Relaxed point defects in SrV2O5 (Pmmn)

Each is one defect in a periodic cell, named by the atoms that it adds and removes. Nearby atoms may have rearranged, and its site needn't be the most stable one. Unless it was free, the lattice is the bulk crystal's, which may come from another functional.

One V vacancy (O60Sr12V23, net moment 1 μB), relaxed in r2SCAN+U:
95
Lattice="0 0 10.2694 11.1186 0 0 11.1186 11.2158 10.2694" pbc="T T T"
O 0.92 0.849 2.484
O 4.624 0.82 2.499
O 8.343 0.816 2.513
V 2.765 1.107 3.107
V 6.487 1.05 3.128
V 10.194 1.107 3.104
O 2.761 1.353 4.732
O 10.211 1.364 4.724
O 6.487 4.247 4.735
O 10.15 4.329 4.685
O 14 4.323 4.735
O 6.489 1.27 4.761
Sr 4.658 2.787 5.814
Sr 8.324 2.809 5.802
Sr 12.053 2.915 5.795
V 8.288 6.668 7.171
V 15.799 6.672 7.157
O 2.805 2.809 7.426
O 10.17 2.816 7.419
O 6.49 2.775 7.474
O 4.636 0.822 7.626
O 8.337 0.828 7.624
O 0.924 0.901 7.616
O 12.048 4.717 7.637
O 8.29 4.751 7.595
O 15.798 4.752 7.577
V 12.044 6.671 7.592
O 10.072 6.398 7.751
O 14.022 6.402 7.756
O 6.479 6.449 7.911
O 8.368 8.44 7.939
O 15.722 8.442 7.943
V 6.487 1.049 8.247
V 2.783 1.109 8.235
V 10.184 1.118 8.241
V 10.158 4.534 8.243
V 13.936 4.534 8.238
V 6.481 4.516 8.271
O 12.046 6.822 9.381
Sr 13.874 8.331 9.635
Sr 17.614 8.439 9.574
Sr 10.197 8.319 9.65
O 2.76 1.312 9.873
O 6.482 1.258 9.885
O 10.202 1.333 9.878
O 6.466 4.254 9.9
O 10.137 4.271 9.872
O 13.96 4.269 9.868
O 8.3 6.941 10.698
O 15.74 9.901 10.691
O 19.462 9.903 10.686
O 15.755 6.948 10.785
O 12.043 9.773 10.782
Sr 4.639 2.776 10.929
Sr 8.309 2.799 10.937
Sr 12.045 2.87 10.929
V 8.302 6.644 12.327
V 19.469 10.127 12.313
V 15.739 10.162 12.308
V 15.748 6.708 12.411
V 12.039 10.089 12.404
O 6.466 2.761 12.606
O 13.918 2.826 12.576
O 10.133 2.874 12.596
O 8.272 4.735 12.694
O 15.787 4.771 12.705
O 13.869 10.425 12.886
O 17.59 10.369 12.916
O 21.347 10.435 12.879
O 12.019 4.616 13.009
O 10.026 6.345 13.024
O 6.432 6.447 12.992
O 14.085 6.43 12.983
O 8.363 8.414 13.106
O 15.749 8.389 13.076
O 12.045 8.613 13.164
V 10.307 4.586 13.338
V 6.486 4.503 13.378
V 13.915 4.562 13.384
Sr 10.242 8.172 14.814
Sr 13.822 8.208 14.848
Sr 17.629 8.455 14.761
O 8.233 6.907 15.806
O 15.846 6.928 15.792
O 15.706 9.889 15.76
O 19.514 9.893 15.769
O 12.032 9.974 15.785
O 12.052 7.053 16.141
V 12.037 10.232 17.402
V 15.737 10.151 17.387
V 19.477 10.153 17.393
O 13.865 10.469 17.946
O 17.605 10.379 17.986
O 21.341 10.472 17.968
O 12.043 8.705 18.128
